Relaxed surfaces of NbWS4 (P-6m2)

Miller indices refer to the conventional cell with roughly a = 3.2 Å, c = 12.5 Å. A slab's termination, or an adsorbate's site, needn't be the most stable one. Unless it was free, the lattice is the bulk crystal's, which may come from another functional.

A (0001) slab (4 Nb, 16 S and 4 W atoms), relaxed in r2SCAN with the first 8 atoms held:
24
Lattice="3.2636 0 0 0 11.309 0 0 0 24.3271" pbc="T T F"
S 0 1.881 10.452
S 1.632 4.709 10.452
S 0 7.536 10.452
S 1.632 10.363 10.452
S 1.632 0.943 13.768
S 0 3.772 13.756
S 1.632 6.598 13.768
S 0 9.426 13.756
S 0 1.882 7.389
S 1.632 4.709 7.389
S 0 7.536 7.389
S 1.632 10.363 7.389
W 1.632 0.939 8.921
W 0 3.766 8.921
W 1.632 6.593 8.921
W 0 9.421 8.921
Nb 0 1.897 15.346
Nb 1.632 4.713 15.346
Nb 0 7.552 15.346
Nb 1.632 10.367 15.346
S 1.632 0.943 16.924
S 0 3.771 16.937
S 1.632 6.598 16.924
S 0 9.425 16.937
